Relaxed point defects in PdS2 (Pbca)

Each is one defect in a periodic cell, named by the atoms that it adds and removes. Nearby atoms may have rearranged, and its site needn't be the most stable one. Unless it was free, the lattice is the bulk crystal's, which may come from another functional.

One interstitial H atom (HPd16S32, charge -1), loosely relaxed in r2SCAN+rVV10:
49
Lattice="5.4792 -5.5618 -7.5114 5.4792 5.5618 -7.5114 5.4792 -5.5618 7.5114" pbc="T T T"
Pd 8.241 -0.047 -11.227
S 10.434 -0.656 -10.657
S 8.797 2.132 -10.66
S 7.677 -0.6 -8.207
S 6.016 2.148 -8.237
S 6.123 -3.408 -8.147
S 11.534 -3.344 -8.138
Pd 8.189 2.797 -7.701
Pd 10.967 -5.511 -7.518
Pd 8.278 -2.711 -7.5
S 8.795 0.674 -6.974
S 14.288 -4.918 -6.929
S 10.443 -2.053 -6.922
S 8.942 -4.74 -6.564
H 9.705 -4.093 -5.647
S 13.157 -7.763 -4.38
S 7.669 -7.747 -4.419
S 6.046 -4.98 -4.411
S 7.668 -2.201 -4.396
S 6.021 0.59 -4.442
S 11.565 -4.983 -4.317
Pd 5.491 -2.814 -3.775
Pd 8.21 -0.027 -3.827
Pd 5.492 2.744 -3.784
Pd 8.219 -5.595 -3.744
Pd 10.972 -2.817 -3.712
Pd 2.722 -0.049 -3.694
S 4.945 -0.645 -3.155
S 10.366 -0.637 -3.18
S 8.774 2.127 -3.18
S 10.406 -6.226 -3.123
S 8.764 -3.419 -3.107
S 3.311 2.126 -3.132
S 2.063 -0.699 -0.989
S 7.69 -6.137 -0.652
S 6.042 -3.318 -0.647
S 7.659 -0.577 -0.638
Pd 10.973 -5.557 -0.057
Pd 5.501 -5.491 -0.073
Pd 8.249 -8.311 -0.04
Pd 8.233 -2.746 -0.022
S 10.435 -2.153 0.544
S 4.846 -2.092 0.544
S 10.44 -7.733 0.58
S 8.808 -4.912 0.599
S 7.664 -7.766 3.126
S 6.042 -4.98 3.111
Pd 5.489 -2.819 3.747
Pd 5.49 -5.569 7.393

One interstitial H atom (HPd16S32, charge -3), loosely relaxed in r2SCAN+rVV10:
49
Lattice="5.4792 -5.5618 -7.5114 5.4792 5.5618 -7.5114 5.4792 -5.5618 7.5114" pbc="T T T"
S 13.068 -2.143 -11.885
Pd 8.219 -0.04 -11.257
S 8.87 2.102 -10.707
S 10.243 -0.793 -10.276
H 9.484 -1.427 -9.347
S 6.015 -3.316 -8.159
S 11.498 -3.317 -8.15
S 6.051 2.199 -8.085
S 7.647 -0.533 -8.046
Pd 13.678 -2.768 -7.457
Pd 5.512 -5.493 -7.416
Pd 8.2 -2.772 -7.4
Pd 5.521 0.007 -7.368
S 8.839 -4.929 -6.945
S 14.252 -4.92 -6.89
S 10.401 -2.165 -6.797
S 8.814 0.67 -6.844
S 6.165 -4.866 -4.757
S 7.697 -2.14 -4.475
S 13.141 -7.771 -4.361
S 11.53 -4.987 -4.412
S 13.154 -2.234 -4.382
S 6.038 0.618 -4.422
Pd 5.517 -2.798 -3.958
Pd 8.218 -5.542 -3.869
Pd 10.954 -2.818 -3.792
Pd 8.224 0.005 -3.8
Pd 5.435 2.735 -3.708
S 10.382 -6.179 -3.158
S 8.754 -3.397 -3.206
S 4.93 -0.672 -3.208
S 10.389 -0.647 -3.152
S 8.747 2.19 -3.156
S 3.266 2.075 -3.134
S 7.715 -0.585 -0.665
S 7.704 -6.117 -0.633
S 6.07 -3.371 -0.608
S 2.201 -0.58 -0.625
Pd 5.5 0.042 -0.073
Pd 2.756 -2.744 0.007
Pd 8.241 -2.744 -0.007
Pd 5.561 -5.584 0.097
S 8.778 -4.901 0.648
S 4.978 -2.106 0.586
S 10.436 -2.11 0.641
S 10.378 -7.715 0.655
S 6.03 -4.975 3.13
Pd 8.222 -5.621 3.709
Pd 5.465 -2.794 3.736

One interstitial H atom (HPd16S32, charge -2, atomic moments summing to 0.8 μB), loosely relaxed in r2SCAN+rVV10:
49
Lattice="5.4792 -5.5618 -7.5114 5.4792 5.5618 -7.5114 5.4792 -5.5618 7.5114" pbc="T T T"
Pd 8.233 -0.041 -11.213
S 10.444 -0.667 -10.661
S 8.806 2.138 -10.663
S 6.129 -3.403 -8.15
S 7.68 -0.594 -8.212
S 6.018 2.149 -8.237
S 11.537 -3.337 -8.149
Pd 8.193 2.8 -7.705
Pd 10.976 -5.504 -7.522
Pd 8.283 -2.702 -7.494
S 8.796 0.678 -6.975
S 14.293 -4.917 -6.936
S 10.452 -2.05 -6.927
S 8.954 -4.733 -6.556
H 9.716 -4.09 -5.634
S 5.992 0.566 -4.454
S 7.655 -7.752 -4.409
S 13.146 -7.767 -4.357
S 6.036 -4.985 -4.399
S 7.679 -2.231 -4.402
S 13.156 -2.232 -4.418
S 11.562 -4.999 -4.302
Pd 8.197 -0.027 -3.822
Pd 5.474 2.726 -3.791
Pd 8.207 -5.586 -3.739
Pd 5.513 -2.793 -3.746
Pd 10.993 -2.788 -3.694
Pd 2.702 -0.051 -3.668
S 10.347 -0.629 -3.193
S 8.761 2.117 -3.195
S 10.414 -6.242 -3.123
S 8.784 -3.415 -3.089
S 4.93 -0.643 -3.14
S 3.298 2.115 -3.129
S 2.07 -0.696 -0.996
S 7.694 -6.13 -0.654
S 6.043 -3.311 -0.653
S 7.667 -0.572 -0.652
Pd 10.977 -5.554 -0.051
Pd 5.504 -5.483 -0.074
Pd 8.256 -8.306 -0.049
Pd 8.233 -2.741 -0.027
S 4.847 -2.084 0.54
S 10.435 -2.149 0.538
S 10.446 -7.733 0.58
S 8.809 -4.907 0.601
S 6.022 -4.993 3.088
Pd 5.472 -2.833 3.73
Pd 5.496 -5.566 7.389

One interstitial H atom (HPd40S80, charge +1), relaxed in r2SCAN+rVV10:
121
Lattice="-10.9584 5.5618 7.5114 -10.9584 5.5618 -7.5114 -5.4792 -11.1236 7.5114" pbc="T T T"
S -8.75 3.375 -4.406
Pd -10.931 2.784 -3.794
Pd -13.703 5.582 -3.796
S -13.104 2.178 -3.173
S -11.558 4.929 -3.191
S -7.615 2.169 -3.147
S -15.869 -3.391 -0.616
S -14.276 -0.614 -0.623
S -8.8 -0.614 -0.63
S -15.864 2.165 -0.629
S -10.388 2.167 -0.632
S -4.92 2.171 -0.639
S -14.274 4.946 -0.636
S -15.865 7.726 -0.629
Pd -13.702 -2.783 -0.001
Pd -16.444 -0.001 -0.011
Pd -10.964 0.001 -0.013
Pd -5.493 -0.001 -0.022
Pd -13.699 2.778 -0.019
Pd -8.225 2.78 -0.014
Pd -16.438 5.556 -0.015
Pd -10.964 5.558 -0.008
Pd -19.181 8.337 0.003
S -13.125 -4.948 0.624
S -17.032 -2.168 0.605
S -11.537 -2.168 0.61
S -6.065 -2.17 0.605
S -18.609 0.612 0.606
S -13.126 0.613 0.606
S -7.653 0.612 0.605
S -2.206 0.609 0.597
S -17.015 3.388 0.606
S -11.537 3.391 0.606
S -18.601 6.167 0.611
S -13.128 6.17 0.604
H -16.105 -5.241 1.79
S -10.359 -4.934 3.118
S -4.895 -4.938 3.119
S -8.774 -2.154 3.125
S -3.307 -2.158 3.108
S -19.757 -2.147 3.1
S -14.244 -2.148 3.117
S -21.332 0.626 3.124
S -15.84 0.626 3.116
S -10.372 0.63 3.128
S -4.912 0.626 3.114
S -19.739 3.399 3.124
S -14.253 3.404 3.129
S -8.783 3.407 3.134
S -21.325 6.174 3.119
S -15.842 6.18 3.121
S -15.812 -4.92 3.232
Pd -13.649 -5.565 3.704
Pd -8.2 -5.55 3.748
Pd -10.933 -2.764 3.746
Pd -5.465 -2.767 3.741
Pd -16.439 -2.748 3.69
Pd -19.166 0.013 3.734
Pd -13.674 0.017 3.745
Pd -8.208 0.018 3.746
Pd -21.905 2.791 3.745
Pd -16.419 2.789 3.743
Pd -19.159 5.567 3.744
Pd -10.942 2.796 3.766
Pd -13.682 5.571 3.76
S -18.607 -3.365 4.332
S -16.997 -0.596 4.345
S -11.502 -6.165 4.35
S -6.036 -6.162 4.359
S -13.099 -3.382 4.353
S -7.626 -3.38 4.363
S -22.48 -0.598 4.361
S -11.51 -0.594 4.37
S -6.044 -0.6 4.363
S -24.069 2.182 4.366
S -18.587 2.179 4.359
S -13.108 2.182 4.374
S -7.633 2.184 4.369
S -22.48 4.961 4.359
S -16.993 4.956 4.357
S -11.517 4.965 4.394
S -14.28 -6.174 6.882
S -8.801 -6.172 6.881
S -15.869 -3.401 6.878
S -10.387 -3.393 6.884
S -25.231 -0.617 6.907
S -19.76 -0.616 6.885
S -14.282 -0.618 6.875
S -8.797 -0.613 6.885
S -21.349 2.164 6.888
S -15.876 2.162 6.883
S -10.383 2.163 6.888
S -14.292 4.939 6.87
Pd -8.233 -8.345 7.483
Pd -10.966 -5.561 7.499
Pd -19.179 -2.787 7.492
Pd -13.706 -2.785 7.494
Pd -8.221 -2.782 7.495
Pd -21.923 -0.006 7.511
Pd -16.446 -0.007 7.499
Pd -10.965 -0.004 7.5
Pd -19.185 2.777 7.496
Pd -13.714 2.772 7.495
Pd -10.985 5.552 7.501
S -11.542 -7.731 8.115
S -13.129 -4.951 8.118
S -22.49 -2.179 8.124
S -17.018 -2.175 8.113
S -11.543 -2.172 8.116
S -18.609 0.609 8.118
S -13.136 0.603 8.112
S -11.552 3.369 8.12
S -19.727 -2.159 10.632
S -14.261 -2.16 10.636
S -15.854 -4.941 10.655
Pd -13.686 0.009 11.246
Pd -10.952 -8.326 11.25
Pd -13.688 -5.549 11.266
Pd -21.889 -2.773 11.252
Pd -16.421 -2.769 11.262
S -18.586 -3.38 11.875

One interstitial H atom (HPd40S80, atomic moments summing to 0.9 μB), relaxed in r2SCAN+rVV10:
121
Lattice="-10.9584 5.5618 7.5114 -10.9584 5.5618 -7.5114 -5.4792 -11.1236 7.5114" pbc="T T T"
S -8.743 3.361 -4.421
Pd -10.93 2.777 -3.801
Pd -13.694 5.575 -3.806
S -13.103 2.176 -3.174
S -7.613 2.169 -3.155
S -11.55 4.924 -3.211
S -15.867 -3.386 -0.62
S -14.271 -0.612 -0.626
S -8.797 -0.615 -0.636
S -15.864 2.164 -0.629
S -10.386 2.167 -0.638
S -4.917 2.17 -0.643
S -14.27 4.947 -0.644
S -15.863 7.726 -0.636
Pd -13.702 -2.782 0
Pd -16.441 -0.004 -0.009
Pd -10.961 -0.001 -0.018
Pd -5.491 -0.005 -0.028
Pd -13.699 2.779 -0.022
Pd -8.223 2.777 -0.02
Pd -16.434 5.555 -0.019
Pd -10.96 5.555 -0.016
Pd -19.176 8.337 -0.004
S -13.123 -4.95 0.62
S -17.027 -2.171 0.604
S -11.532 -2.17 0.605
S -6.061 -2.174 0.6
S -18.608 0.61 0.605
S -13.123 0.613 0.601
S -7.652 0.609 0.599
S -2.206 0.606 0.591
S -17.013 3.387 0.602
S -11.533 3.388 0.6
S -18.599 6.165 0.603
S -13.124 6.169 0.595
H -16.106 -5.249 1.79
S -10.347 -4.94 3.119
S -4.888 -4.944 3.118
S -19.751 -2.153 3.104
S -8.764 -2.161 3.121
S -3.3 -2.166 3.105
S -14.23 -2.149 3.113
S -21.327 0.623 3.126
S -15.833 0.628 3.121
S -10.366 0.626 3.128
S -4.905 0.622 3.112
S -19.732 3.393 3.123
S -14.241 3.399 3.127
S -8.776 3.402 3.131
S -21.322 6.167 3.118
S -15.832 6.177 3.121
S -15.797 -4.922 3.23
Pd -13.635 -5.577 3.693
Pd -8.188 -5.555 3.741
Pd -16.436 -2.755 3.677
Pd -10.926 -2.771 3.741
Pd -5.459 -2.773 3.739
Pd -19.158 0.012 3.735
Pd -13.667 0.018 3.745
Pd -8.202 0.013 3.742
Pd -21.902 2.787 3.744
Pd -16.41 2.791 3.741
Pd -19.151 5.564 3.735
Pd -10.934 2.791 3.764
Pd -13.672 5.568 3.755
S -11.487 -6.169 4.345
S -18.609 -3.368 4.333
S -13.098 -3.383 4.344
S -16.989 -0.597 4.335
S -16.986 4.957 4.349
S -6.026 -6.166 4.356
S -7.622 -3.382 4.361
S -22.474 -0.602 4.356
S -11.502 -0.6 4.363
S -6.037 -0.603 4.354
S -24.067 2.179 4.367
S -18.584 2.18 4.358
S -13.103 2.186 4.377
S -7.631 2.181 4.366
S -22.474 4.956 4.355
S -11.507 4.962 4.389
S -14.275 -6.177 6.872
S -8.794 -6.173 6.876
S -15.867 -3.402 6.872
S -10.386 -3.395 6.878
S -25.221 -0.615 6.899
S -19.756 -0.615 6.878
S -14.278 -0.62 6.867
S -8.793 -0.615 6.88
S -21.347 2.165 6.884
S -15.874 2.162 6.878
S -10.38 2.161 6.884
S -14.289 4.938 6.865
Pd -8.232 -8.345 7.485
Pd -10.96 -5.565 7.494
Pd -19.179 -2.785 7.49
Pd -13.703 -2.788 7.485
Pd -8.22 -2.785 7.492
Pd -21.918 -0.005 7.51
Pd -16.443 -0.009 7.49
Pd -10.962 -0.007 7.495
Pd -19.181 2.776 7.488
Pd -13.711 2.769 7.49
Pd -10.979 5.551 7.497
S -11.538 -7.734 8.108
S -13.127 -4.955 8.107
S -22.485 -2.181 8.118
S -17.014 -2.178 8.106
S -11.539 -2.177 8.11
S -18.606 0.606 8.111
S -13.135 0.599 8.105
S -11.548 3.364 8.111
S -19.717 -2.166 10.63
S -14.251 -2.167 10.633
S -15.847 -4.945 10.654
Pd -10.95 -8.331 11.243
Pd -21.881 -2.778 11.249
Pd -13.679 0.005 11.241
Pd -13.68 -5.552 11.26
Pd -16.413 -2.774 11.258
S -18.58 -3.381 11.874

Rh in place of one Pd atom (Pd15RhS32, charge -1), loosely relaxed in r2SCAN+rVV10:
48
Lattice="5.4792 -5.5618 -7.5114 5.4792 5.5618 -7.5114 5.4792 -5.5618 7.5114" pbc="T T T"
S 10.432 -0.602 -10.727
S 8.798 2.129 -10.649
S 11.564 -3.37 -8.151
S 7.658 -0.609 -8.127
S 6.034 2.209 -8.085
S 6.033 -3.443 -7.978
Pd 8.23 -2.756 -7.475
Pd 5.498 0.039 -7.467
Rh 5.531 -5.533 -7.147
S 8.859 -4.911 -6.869
S 10.436 -2.132 -6.914
S 8.806 0.635 -6.913
S 14.251 -4.907 -6.779
S 5.99 -4.985 -4.645
S 7.661 -7.77 -4.428
S 7.683 -2.158 -4.431
S 6.027 0.599 -4.372
S 13.114 -7.75 -4.332
S 11.499 -4.966 -4.332
Pd 8.195 -5.587 -3.896
Pd 5.47 -2.814 -3.883
Pd 13.692 -5.579 -3.757
Pd 5.469 2.77 -3.798
Pd 10.933 -8.357 -3.711
Pd 10.937 -2.801 -3.708
Pd 2.74 -0.014 -3.711
Pd 8.208 -0.012 -3.741
S 8.731 -3.432 -3.183
S 10.342 -6.194 -3.118
S 4.924 -0.663 -3.143
S 10.381 -0.635 -3.072
S 3.299 2.15 -3.101
S 8.747 2.158 -3.112
S 6.069 -3.375 -0.655
S 7.697 -6.151 -0.624
S 7.732 -0.574 -0.595
S 2.122 -0.581 -0.47
Pd 5.508 -5.536 -0.027
Pd 2.754 -2.756 0.031
Pd 8.242 -2.744 0.027
Pd 5.527 0.024 -0.036
Pd 8.24 -8.307 0.05
S 8.785 -4.908 0.643
S 4.951 -2.135 0.587
S 10.409 -7.665 0.698
S 10.405 -2.152 0.739
S 7.638 -7.74 3.19
S 6.024 -4.962 3.198

Rh in place of one Pd atom (Pd15RhS32, atomic moments summing to 0.9 μB), loosely relaxed in r2SCAN+rVV10:
48
Lattice="5.4792 -5.5618 -7.5114 5.4792 5.5618 -7.5114 5.4792 -5.5618 7.5114" pbc="T T T"
Pd 8.219 -0.022 -11.259
S 10.446 -0.602 -10.768
S 8.813 2.13 -10.66
S 11.558 -3.366 -8.144
S 7.657 -0.594 -8.112
S 6.033 2.22 -8.064
S 6.033 -3.418 -7.966
Pd 11 -5.532 -7.545
Pd 8.23 -2.744 -7.461
Pd 5.495 0.051 -7.447
Rh 5.511 -5.514 -7.161
S 8.857 -4.904 -6.866
S 10.437 -2.125 -6.907
S 8.811 0.643 -6.903
S 14.229 -4.899 -6.757
S 4.925 3.411 -6.748
S 6.001 -4.997 -4.677
S 7.676 -7.787 -4.438
S 7.69 -2.162 -4.445
S 6.033 0.587 -4.373
S 13.122 -7.759 -4.316
S 11.502 -4.963 -4.315
Pd 8.203 -5.597 -3.914
Pd 5.469 -2.817 -3.926
Pd 5.482 2.761 -3.793
Pd 10.938 -8.362 -3.69
Pd 10.933 -2.805 -3.667
Pd 2.745 -0.021 -3.681
Pd 8.216 -0.017 -3.737
S 8.714 -3.444 -3.182
S 10.339 -6.195 -3.117
S 4.943 -0.675 -3.135
S 3.314 2.149 -3.085
S 8.749 2.154 -3.105
S 10.379 -0.638 -3.023
S 6.073 -3.368 -0.654
S 7.697 -6.144 -0.623
S 7.73 -0.571 -0.577
S 2.125 -0.572 -0.458
Pd 5.508 -5.53 -0.03
Pd 2.757 -2.747 0.041
Pd 8.241 -2.742 0.042
Pd 8.233 -8.3 0.055
S 4.959 -2.134 0.594
S 10.398 -7.656 0.704
S 8.774 -4.909 0.657
S 7.625 -7.737 3.214
S 6.03 -4.973 3.244

One Pd vacancy (Pd23S48), relaxed in r2SCAN+rVV10:
71
Lattice="-5.4792 -5.5619 7.5111 5.4792 5.5619 7.5111 5.4792 22.2477 0" pbc="T T T"
S 4.919 20.138 0.529
S 0.576 0.625 3.049
S 2.18 3.405 3.136
S 0.587 6.174 3.149
S 2.185 8.943 3.185
S 2.161 14.521 3.169
Pd 5.477 19.474 3.649
Pd 0.003 2.786 3.717
Pd 2.744 5.559 3.811
Pd 0 8.343 3.756
Pd 2.737 11.119 3.799
Pd 5.479 13.905 3.756
Pd 2.738 16.687 3.818
S 4.919 21.643 4.295
S -0.577 4.951 4.371
S 4.907 10.519 4.439
S 3.316 13.294 4.394
S 4.935 16.092 4.364
S 3.338 18.873 4.366
S 3.304 7.725 4.461
S 2.224 16.059 6.713
S -3.324 -0.623 6.892
S 0.581 2.175 6.908
S 0.579 7.719 6.922
S 2.175 10.505 6.9
S 0.544 13.29 6.9
S 6.062 13.307 6.881
S 7.659 16.071 6.888
S 6.048 18.866 6.868
S 7.646 21.641 6.904
S 2.199 4.994 7.035
Pd -2.757 -2.785 7.484
Pd 0 0 7.511
Pd -2.732 2.783 7.512
Pd -0.006 5.548 7.54
Pd 0.014 11.112 7.51
Pd 5.465 11.135 7.512
Pd 2.743 13.914 7.452
Pd 5.485 16.7 7.482
Pd 8.211 19.465 7.51
Pd 8.236 25.032 7.539
Pd 2.736 8.334 7.57
S 3.28 17.253 7.987
S -2.167 0.607 8.119
S -2.18 6.177 8.135
S -0.583 8.941 8.141
S 4.936 8.958 8.122
S 3.304 11.743 8.122
S 4.901 14.529 8.1
S 4.898 20.073 8.114
S 8.803 22.871 8.13
S -0.569 3.382 8.154
S 3.255 6.188 8.31
S 2.164 8.953 10.628
S 0.572 11.729 10.583
S 2.175 14.522 10.561
S 0.56 0.604 10.727
S 2.141 3.374 10.656
S 0.545 6.155 10.658
S 6.056 17.297 10.652
Pd 2.742 5.561 11.204
Pd 2.742 11.129 11.223
Pd 2.735 16.689 11.212
Pd 5.476 19.462 11.305
Pd 0.002 2.774 11.373
S 3.294 13.305 11.837
S 3.318 7.727 11.853
S 4.892 16.073 11.873
S 3.299 18.842 11.886
S 4.903 21.622 11.973
S 0.56 2.11 14.493
